Relaxed point defects in Ca2GdO3 (P-3m1)

Each is one defect in a periodic cell, named by the atoms that it adds and removes. Nearby atoms may have rearranged, and its site needn't be the most stable one. Unless it was free, the lattice is the bulk crystal's, which may come from another functional.

One interstitial O atom (Ca24Gd12O37, net moment 0.3 μB), relaxed in r2SCAN with the lattice free:
73
Lattice="0.0016 5.9082 -8.4676 6.8392 11.814 -0.003 -0.0084 -17.7162 0.006" pbc="T T T"
Gd 0.006 -11.783 -8.456
Gd 1.729 -8.786 -8.459
Gd 1.747 2.945 -8.46
Gd 5.172 3.035 -8.458
Gd 3.482 5.991 -8.461
Gd 3.401 11.769 -8.464
Gd 6.819 11.783 -8.461
O 5.165 -0.975 -7.65
O 1.733 0.956 -7.072
O 3.435 3.98 -7.066
O 5.134 12.805 -7.053
O 0.004 -7.841 -6.988
O 1.698 -4.925 -7.021
O 3.096 -2.137 -6.959
O 5.144 1.381 -6.963
O 0.367 3.76 -6.964
O 1.707 6.883 -7.047
O 5.15 6.901 -6.982
O 6.808 9.847 -7.017
O 3.408 9.873 -6.967
Ca 0.008 -9.791 -5.588
Ca 1.702 -6.874 -5.61
Ca 3.389 -3.942 -5.606
Ca 1.686 -0.994 -5.6
Ca 0.027 1.966 -5.599
Ca 3.435 2.01 -5.592
Ca 1.752 4.931 -5.588
Ca 5.142 4.951 -5.61
Ca 3.426 7.896 -5.625
Ca 6.829 7.886 -5.621
Ca 5.12 10.832 -5.617
Ca 5.129 -0.965 -5.522
O 5.132 8.856 -4.253
O 0.011 -11.795 -4.23
O 1.708 -8.839 -4.215
O 0.002 -5.885 -4.214
O 3.397 -5.887 -4.237
O 1.705 -2.956 -4.191
O 5.13 -2.939 -4.232
O 0.014 0.015 -4.249
O 3.407 0.014 -4.231
O 1.725 2.957 -4.203
O 5.131 2.995 -4.21
O 3.436 5.931 -4.229
Ca 1.708 -10.812 -2.853
Ca 3.421 -7.858 -2.856
Ca 1.708 -4.92 -2.862
Ca 5.128 -4.916 -2.874
Ca 3.418 -1.953 -2.857
Ca 1.717 1.001 -2.855
Ca 5.129 6.909 -2.868
Ca 6.828 9.854 -2.874
Ca 0.017 -13.762 -2.838
Ca 5.13 1.02 -2.84
Ca 3.431 3.955 -2.826
Ca 6.828 3.957 -2.847
O 5.145 -6.865 -1.696
O 1.71 -12.756 -1.484
O 5.113 -0.958 -1.481
O 3.395 1.965 -1.496
O 6.824 1.988 -1.471
O 5.151 4.978 -1.455
O 0.002 -15.751 -1.421
O 3.412 -9.859 -1.421
O 1.698 -6.857 -1.423
O 0.006 -3.931 -1.407
O 3.435 -3.919 -1.422
O 1.717 -0.975 -1.39
Gd 0.008 -11.811 -0.001
Gd 1.658 -8.876 0.003
Gd 5.094 -8.844 -0.005
Gd 3.446 -5.944 -0.005
Gd 5.071 2.96 0
